Relaxed surfaces of CsXe34I (P-6m2)

Miller indices refer to the conventional cell with roughly a = 13.0 Å, c = 14.1 Å. A slab's termination, or an adsorbate's site, needn't be the most stable one. Unless it was free, the lattice is the bulk crystal's, which may come from another functional.

A (30-34) slab (5 Cs, 5 I and 170 Xe atoms), relaxed in r2SCAN+rVV10 with the first 120 atoms held:
180
Lattice="12.8911 0 0 0 61.1383 0 0 0 34.0784" pbc="T T F"
Xe 6.446 5.491 13.208
Xe 2.15 5.551 13.233
Xe 10.741 5.551 13.233
Xe 6.446 15.721 13.224
Xe 2.125 15.772 13.246
Xe 10.766 15.772 13.246
Xe 2.141 25.928 13.223
Xe 6.446 25.932 13.232
Xe 10.75 25.928 13.223
Xe 2.15 36.1 13.212
Xe 10.741 36.1 13.212
Xe 6.446 46.298 13.233
Xe 6.446 56.481 13.211
Xe 6.446 36.122 13.273
Xe 0 8.824 14.917
Xe 4.32 8.833 14.909
Xe 8.571 8.833 14.909
Cs 0 19.014 14.917
Xe 4.249 19.018 14.913
Xe 8.642 19.018 14.913
I 0 29.204 14.917
Xe 4.276 29.214 14.907
Xe 8.615 29.214 14.907
Xe 0 39.394 14.917
Xe 4.317 39.361 14.947
Xe 8.574 39.361 14.947
Xe 0 49.583 14.917
Xe 4.295 49.564 14.934
Xe 8.596 49.564 14.934
Xe 0 59.773 14.917
Xe 4.325 59.802 14.89
Xe 8.566 59.802 14.89
Xe 4.32 2.802 15.722
Xe 8.571 2.802 15.722
Xe 0 23.152 15.749
Xe 0 2.821 15.774
Xe 0 13.004 15.752
Xe 4.305 13.012 15.756
Xe 8.586 13.012 15.756
Xe 4.296 23.212 15.775
Xe 8.595 23.212 15.775
Xe 0 33.382 15.766
Xe 4.32 33.433 15.788
Xe 8.571 33.433 15.788
Xe 0 43.593 15.773
Xe 4.305 43.59 15.765
Xe 8.586 43.59 15.765
Xe 0 53.783 15.815
Xe 4.296 53.762 15.754
Xe 8.595 53.762 15.754
Xe 2.12 16.325 17.431
Xe 10.771 16.325 17.431
Xe 2.17 46.876 17.448
Xe 10.721 46.876 17.448
Xe 2.15 6.087 17.476
Xe 6.446 6.106 17.458
Xe 10.741 6.087 17.476
Xe 6.446 16.296 17.458
Xe 2.125 26.494 17.451
Xe 6.446 26.486 17.458
Xe 10.766 26.494 17.451
Xe 2.197 36.679 17.455
Cs 6.446 36.675 17.458
Xe 10.694 36.679 17.455
I 6.446 46.865 17.458
Xe 2.129 57.023 17.488
Xe 10.762 57.023 17.488
Xe 6.446 57.055 17.458
Xe 2.141 0.113 18.307
Xe 6.446 0.116 18.315
Xe 10.75 0.113 18.307
Xe 2.15 10.285 18.295
Xe 10.741 10.285 18.295
Xe 2.125 20.464 18.263
Xe 6.446 20.482 18.316
Xe 10.766 20.464 18.263
Xe 2.141 30.674 18.298
Xe 6.446 30.666 18.294
Xe 10.75 30.674 18.298
Xe 6.446 40.814 18.291
Xe 2.15 40.874 18.316
Xe 10.741 40.874 18.316
Xe 6.446 51.043 18.307
Xe 2.125 51.095 18.329
Xe 10.766 51.095 18.329
Xe 6.446 10.306 18.357
I 0 3.388 20
Xe 4.276 3.399 19.99
Xe 8.615 3.399 19.99
Xe 4.317 13.546 20.03
Xe 8.574 13.546 20.03
Xe 0 13.578 20
Xe 4.295 23.749 20.018
Xe 8.596 23.749 20.018
Xe 0 23.768 20
Xe 0 33.957 20
Xe 4.325 33.986 19.973
Xe 8.566 33.986 19.973
Xe 0 44.147 20
Xe 4.32 44.155 19.992
Xe 8.571 44.155 19.992
Cs 0 54.337 20
Xe 4.249 54.34 19.997
Xe 8.642 54.34 19.997
Xe 0 7.566 20.849
Xe 4.305 17.774 20.848
Xe 8.586 17.774 20.848
Xe 4.296 27.946 20.837
Xe 8.595 27.946 20.837
Xe 4.32 38.125 20.805
Xe 8.571 38.125 20.805
Xe 0 48.327 20.836
Xe 4.305 48.335 20.84
Xe 8.586 48.335 20.84
Xe 0 58.475 20.833
Xe 4.32 7.618 20.871
Xe 8.571 7.618 20.871
Xe 0 17.777 20.857
Xe 4.296 58.535 20.858
Xe 8.595 58.535 20.858
Xe 6.446 2.154 8.961
Xe 0 18.388 10.633
Xe 0 28.58 10.559
Xe 4.362 59.407 10.584
Xe 8.529 59.407 10.584
Xe 2.244 1.47 12.263
Xe 10.647 1.47 12.263
Xe 2.185 11.531 12.275
Xe 10.706 11.531 12.275
Xe 6.446 21.678 12.279
Xe 2.144 31.907 12.333
Xe 6.446 31.911 12.291
Xe 10.747 31.907 12.333
Xe 6.446 42.007 12.274
Xe 2.161 42.063 12.277
Xe 10.731 42.063 12.277
Xe 6.446 52.241 12.268
Xe 2.145 52.282 12.275
Xe 10.746 52.282 12.275
Xe 2.124 21.66 12.394
Xe 10.767 21.66 12.394
I 6.446 11.411 12.535
Cs 6.446 1.491 12.824
Xe 2.155 56.505 13.12
Xe 10.736 56.505 13.12
Xe 0 38.148 20.848
Cs 6.446 11.144 22.253
Xe 2.183 10.844 22.54
Xe 10.709 10.844 22.54
I 6.446 20.728 22.521
Xe 2.101 51.659 22.532
Xe 10.79 51.659 22.532
Xe 2.126 0.663 22.609
Xe 6.446 0.703 22.639
Xe 10.766 0.663 22.609
Xe 2.186 21.038 22.632
Xe 10.705 21.038 22.632
Xe 2.15 31.259 22.616
Xe 6.446 31.263 22.625
Xe 10.741 31.259 22.616
Xe 6.446 51.701 22.644
Xe 2.152 41.397 22.658
Xe 6.446 41.446 22.656
Xe 10.739 41.397 22.658
Xe 6.446 15.107 23.421
Xe 2.135 55.828 23.417
Xe 10.756 55.828 23.417
Xe 2.145 4.923 23.478
Xe 6.446 4.935 23.511
Xe 10.746 4.923 23.478
Xe 2.156 15.12 23.502
Xe 10.735 15.12 23.502
Xe 6.446 25.053 23.501
Xe 2.155 35.511 23.499
Xe 6.446 35.51 23.521
Xe 10.736 35.511 23.499
Xe 2.196 45.662 23.51
Xe 10.695 45.662 23.51
Xe 4.349 12.141 25.857
Xe 8.542 12.141 25.857

A (20-21) slab (2 Cs, 2 I and 68 Xe atoms), relaxed in r2SCAN+rVV10 with the first 28 atoms held:
72
Lattice="12.8911 0 0 6.4455 29.9938 0 0 0 26.8694" pbc="T T F"
Xe 6.446 28.609 11.649
Xe 2.15 2.295 11.806
Xe 6.446 2.304 11.782
Xe 10.741 2.295 11.806
Xe 12.891 20.749 12.495
Xe 8.586 20.758 12.495
Xe 17.196 20.758 12.495
Xe 6.446 24.453 12.645
Xe 10.771 24.468 12.609
Xe 15.011 24.468 12.609
Xe 6.446 12.865 13.373
Xe 10.741 12.93 13.371
Xe 15.041 12.93 13.371
Xe 4.32 16.613 13.498
Xe 8.571 16.613 13.498
Xe 12.891 16.609 13.509
Xe 4.32 5.119 14.233
Xe 8.571 5.119 14.233
Xe 12.891 5.063 14.235
Xe 2.197 8.766 14.368
Cs 6.446 8.764 14.372
Xe 10.694 8.766 14.368
Xe 8.586 27.229 15.09
Xe 12.891 27.235 15.096
Xe 17.196 27.229 15.09
Xe 4.276 0.925 15.222
Xe 8.615 0.925 15.222
I 12.891 0.919 15.236
Xe 12.891 29.197 7.903
Xe 2.19 0.042 8.105
Xe 10.701 0.042 8.105
Xe 12.891 3.732 8.186
Xe 6.446 22.099 8.956
Xe 10.762 22.134 8.966
Xe 15.02 22.134 8.966
Xe 8.712 25.846 9.063
Xe 17.07 25.846 9.063
Cs 12.891 25.556 9.64
Xe 12.891 14.276 9.819
Xe 4.328 14.274 9.851
Xe 8.564 14.274 9.851
Xe 10.711 17.996 9.967
Xe 15.071 17.996 9.967
I 6.446 18.019 10.101
Xe 2.162 6.422 10.714
Xe 10.729 6.422 10.714
Xe 6.446 6.45 10.781
Xe 12.891 10.138 10.858
Xe 4.328 10.125 10.97
Xe 8.563 10.125 10.97
Xe 10.759 28.567 11.611
Xe 15.023 28.567 11.611
Xe 6.446 19.401 16.017
Xe 10.739 19.394 16.029
Xe 15.043 19.394 16.029
Xe 8.6 23.13 16.185
Xe 12.891 23.127 16.169
Xe 17.182 23.13 16.185
Xe 4.33 11.507 16.81
Xe 8.561 11.507 16.81
Xe 12.891 11.542 16.88
Xe 6.446 15.252 17.047
Xe 10.732 15.251 17.068
Xe 15.05 15.251 17.068
Xe 2.14 3.687 17.719
Xe 10.751 3.687 17.719
Xe 6.446 3.607 17.792
Xe 4.343 7.398 17.804
Xe 8.548 7.398 17.804
Xe 12.891 7.411 17.907
Xe 8.659 29.476 18.764
Xe 17.123 29.476 18.764

A (11-22) slab (3 Cs, 3 I and 102 Xe atoms), relaxed in r2SCAN+rVV10 with the first 40 atoms held:
108
Lattice="18.9718 0 0 0 22.328 0 0 0 30.559" pbc="T T F"
Xe 3.275 1.25 12.911
Xe 12.776 4.961 12.925
Xe 3.313 8.71 12.946
Xe 12.77 12.414 12.919
Xe 3.269 16.125 12.905
Xe 16.793 3.707 13.687
Xe 7.279 7.487 13.718
Xe 16.78 11.19 13.702
Xe 7.273 14.846 13.724
Xe 16.763 18.595 13.72
Xe 7.325 22.323 13.668
Xe 11.288 1.227 14.444
Xe 1.821 4.957 14.482
Xe 11.315 8.684 14.502
Xe 1.869 12.391 14.505
Xe 11.315 16.121 14.49
Xe 1.808 19.848 14.482
Xe 15.319 0 15.28
Xe 5.833 3.721 15.28
Xe 15.319 7.443 15.28
Cs 5.833 11.164 15.28
I 15.319 14.885 15.28
Xe 5.833 18.607 15.28
Xe 0.377 1.227 16.115
Xe 9.845 4.957 16.077
Xe 0.35 8.684 16.057
Xe 9.797 12.391 16.054
Xe 0.35 16.121 16.069
Xe 9.857 19.848 16.077
Xe 4.386 7.487 16.841
Xe 4.392 14.846 16.835
Xe 13.875 18.595 16.839
Xe 13.844 3.707 16.872
Xe 13.857 11.19 16.857
Xe 4.34 22.323 16.891
Xe 8.39 1.25 17.648
Xe 17.861 4.961 17.634
Xe 8.353 8.71 17.613
Xe 17.867 12.414 17.64
Xe 8.396 16.125 17.654
Xe 17.074 16.131 8.007
Xe 17.173 1.273 8.078
Xe 7.722 20.023 8.128
Xe 2.299 0.072 8.843
Xe 2.173 14.842 8.834
Xe 11.437 3.342 8.856
Xe 2.111 7.36 8.866
Xe 11.519 11.139 8.858
Xe 11.715 18.918 8.928
Xe 6.167 8.731 9.614
Xe 6.37 1.333 9.704
Xe 15.651 4.923 9.669
Xe 15.63 12.402 9.663
Xe 6.184 16.159 9.657
Xe 15.742 19.867 9.694
Xe 10.183 7.348 10.455
Xe 0.714 11.134 10.487
Xe 10.208 14.927 10.461
Xe 0.755 18.62 10.458
I 0.793 3.662 10.637
Cs 10.253 22.311 10.911
Xe 14.168 1.186 11.254
Xe 4.753 4.978 11.284
Xe 14.209 8.678 11.274
Xe 14.203 16.15 11.302
Xe 4.747 19.879 11.291
Xe 4.736 12.395 11.371
Xe 18.249 0.015 12.104
Xe 18.245 7.414 12.086
Xe 18.225 14.889 12.098
Xe 8.777 18.639 12.094
Xe 8.773 3.706 12.156
Xe 8.71 11.151 12.159
Xe 12.773 19.84 12.922
Xe 17.864 19.84 17.637
Xe 2.893 3.706 18.403
Xe 2.956 11.151 18.4
Xe 12.389 0.015 18.455
Xe 12.392 7.414 18.473
Xe 12.412 14.889 18.461
Xe 2.888 18.639 18.465
Xe 6.93 12.395 19.188
Xe 16.469 1.186 19.305
Xe 6.913 4.978 19.275
Xe 16.428 8.678 19.285
Xe 16.434 16.15 19.257
Xe 6.919 19.879 19.268
Cs 1.413 22.311 19.648
I 10.873 3.662 19.922
Xe 1.483 7.348 20.104
Xe 10.952 11.134 20.072
Xe 1.457 14.927 20.098
Xe 10.91 18.62 20.101
Xe 5.296 1.333 20.855
Xe 14.987 4.923 20.89
Xe 5.499 8.731 20.945
Xe 15.008 12.402 20.896
Xe 5.481 16.159 20.902
Xe 14.895 19.867 20.865
Xe 18.922 18.918 21.631
Xe 9.367 0.072 21.716
Xe 0.229 3.342 21.703
Xe 9.554 7.36 21.693
Xe 0.146 11.139 21.701
Xe 9.493 14.842 21.725
Xe 3.943 20.023 22.431
Xe 13.464 1.273 22.481
Xe 13.563 16.131 22.552

A (11-21) slab (2 Cs, 2 I and 68 Xe atoms), relaxed in r2SCAN+rVV10 with the first 28 atoms held:
72
Lattice="18.9718 0 0 5.8328 18.0529 0 0 0 28.0814" pbc="T T F"
Xe 17.15 4.805 12.096
Xe 12.732 10.784 12.089
Xe 8.396 16.851 12.092
Xe 14.592 1.415 12.574
Cs 10.212 7.433 12.574
Xe 5.833 13.45 12.574
Xe 10.58 0.024 13.052
Xe 6.248 6.065 13.059
Xe 20.78 12.056 13.057
Xe 3.632 2.675 13.547
Xe 13.875 14.683 13.53
Xe 18.237 8.657 13.57
Xe 18.604 1.278 14.039
Xe 14.176 7.283 14.017
Xe 9.857 13.309 14.042
Xe 11.653 3.933 14.506
Xe 7.325 9.886 14.498
Xe 21.871 15.912 14.567
Xe 7.649 2.499 15.004
Xe 3.275 8.515 15.016
Xe 17.905 14.549 15.051
I 19.698 5.131 15.499
Xe 15.319 11.149 15.499
Xe 10.939 17.167 15.499
Xe 11.288 9.733 15.946
Xe 15.695 3.746 15.981
Xe 6.936 15.788 15.993
Xe 8.772 6.378 16.43
Xe 14.277 11.908 8.127
Xe 15.98 2.557 8.56
Xe 7.299 14.483 8.575
Xe 11.648 8.473 8.695
Xe 22.185 13.122 9.035
Xe 11.922 1.065 9.093
Xe 7.687 7.088 9.169
Xe 5.107 3.691 9.53
Xe 19.645 9.704 9.522
I 15.345 15.692 9.894
Xe 1.082 2.308 10.044
Xe 15.686 8.286 10.074
Xe 11.328 14.331 10.095
Xe 13.041 4.983 10.639
Xe 23.314 16.99 10.578
Xe 8.766 10.92 10.651
Xe 4.715 9.583 11.045
Xe 9.118 3.608 11.128
Xe 19.325 15.584 11.127
Xe 6.575 0.183 11.541
Xe 2.189 6.191 11.562
Xe 16.771 12.178 11.62
Xe 4.39 12.35 16.462
Xe 13.13 0.318 16.555
Xe 4.742 4.992 16.994
Xe 19.387 11.013 17.046
Xe 14.958 17.037 17.002
Xe 2.153 1.619 17.484
Xe 16.817 7.614 17.474
Xe 12.442 13.667 17.537
Cs 20.504 14.819 17.879
Xe 17.113 0.139 18.002
Xe 12.805 6.249 18.031
Xe 8.424 12.235 18.013
Xe 10.197 2.873 18.503
Xe 5.89 8.846 18.53
Xe 6.179 1.453 19.033
Xe 20.82 7.479 18.999
Xe 16.677 13.66 19.057
Xe 18.253 4.063 19.469
Xe 13.935 10.168 19.524
Xe 9.367 16.119 19.562
Xe 5.175 14.59 19.959
Xe 14.227 2.632 20.053

A (11-23) slab (3 Cs, 3 I and 102 Xe atoms), relaxed in r2SCAN+rVV10 with the first 39 atoms held:
108
Lattice="22.328 0 0 11.164 23.8255 0 0 0 27.9396" pbc="T T F"
Xe 24.782 6.125 11.65
Xe 22.333 11.58 11.956
Xe 9.937 17.095 12.218
Xe 17.371 17.137 12.251
Xe 24.808 17.149 12.252
Xe 14.885 22.66 12.555
Xe 22.328 22.66 12.555
I 29.771 22.66 12.555
Xe 13.644 4.346 12.858
Xe 6.207 4.358 12.86
Xe 21.101 4.401 12.892
Xe 11.169 9.915 13.155
Xe 18.646 9.853 13.199
Xe 26.005 9.86 13.194
Xe 13.618 15.37 13.46
Xe 21.078 15.4 13.501
Xe 28.532 15.405 13.508
Xe 11.138 20.915 13.811
Xe 18.621 20.899 13.823
Xe 26.061 20.935 13.797
Xe 2.48 2.604 14.112
Xe 17.371 2.602 14.124
Xe 9.937 2.619 14.174
Xe 7.443 8.132 14.438
Xe 14.885 8.132 14.438
Cs 22.328 8.132 14.438
Xe 9.937 13.645 14.701
Xe 17.371 13.662 14.752
Xe 24.808 13.66 14.764
Xe 14.897 19.154 15.079
Xe 22.302 19.174 15.064
Xe 29.785 19.19 15.053
Xe 6.204 0.859 15.368
Xe 13.618 0.894 15.416
Xe 21.078 0.864 15.375
Xe 11.169 6.349 15.721
Xe 3.677 6.404 15.682
Xe 18.646 6.411 15.677
Xe 21.101 11.863 15.984
Xe 11.17 16.712 8.095
Xe 13.63 22.398 8.326
Xe 28.547 22.399 8.334
Xe 14.906 4.023 8.611
Xe 22.365 4.124 8.658
Xe 24.721 9.547 8.915
Xe 17.377 9.552 8.94
Xe 10.069 10.054 9.007
I 7.463 4.482 9.054
Xe 7.561 14.936 9.328
Xe 14.811 14.985 9.342
Xe 22.373 15.038 9.284
Xe 17.384 20.629 9.606
Xe 24.8 20.617 9.61
Xe 9.906 20.587 9.671
Xe 3.784 2.406 9.943
Xe 18.647 2.328 10.013
Xe 11.115 2.409 9.988
Xe 13.614 7.817 10.213
Xe 6.201 8.101 10.309
Xe 21.089 7.832 10.421
Xe 18.617 13.345 10.611
Xe 26.092 13.318 10.606
Cs 11.157 13.594 10.872
Xe 28.553 18.84 10.901
Xe 13.651 18.864 10.928
Xe 21.076 18.855 10.908
Xe 7.46 0.641 11.219
Xe 14.896 0.584 11.287
Xe 22.322 0.595 11.261
Xe 17.344 6.08 11.558
Xe 9.974 6.214 11.67
Xe 14.814 11.602 11.849
Xe 7.498 11.676 11.971
Xe 13.641 11.909 16.045
Xe 6.202 11.892 16.087
I 18.603 17.331 16.374
Xe 11.174 17.425 16.361
Xe 26.049 17.433 16.383
Xe 21.095 22.889 16.67
Xe 13.645 22.96 16.712
Xe 28.478 22.993 16.686
Xe 7.475 4.618 16.95
Xe 22.35 4.699 16.94
Xe 14.805 4.637 17.051
Xe 24.763 10.137 17.28
Xe 17.348 10.179 17.34
Xe 9.913 10.104 17.378
Xe 14.921 15.651 17.631
Xe 22.326 15.651 17.638
Cs 11.111 2.664 17.736
Xe 7.467 15.681 17.655
Xe 17.396 21.202 17.975
Xe 24.773 21.189 17.975
Xe 32.231 21.254 17.991
Xe 3.774 2.929 18.342
Xe 18.577 2.932 18.339
Xe 21.084 8.438 18.568
Xe 6.197 8.332 18.706
Xe 13.657 8.457 18.706
Xe 11.178 13.919 18.985
Xe 18.658 13.905 18.97
Xe 26.055 13.907 19.012
Xe 13.677 19.423 19.298
Xe 21.043 19.417 19.284
Xe 28.517 19.475 19.311
Xe 7.755 1.249 19.58
Xe 14.478 1.224 19.612
Xe 10.206 6.047 19.92
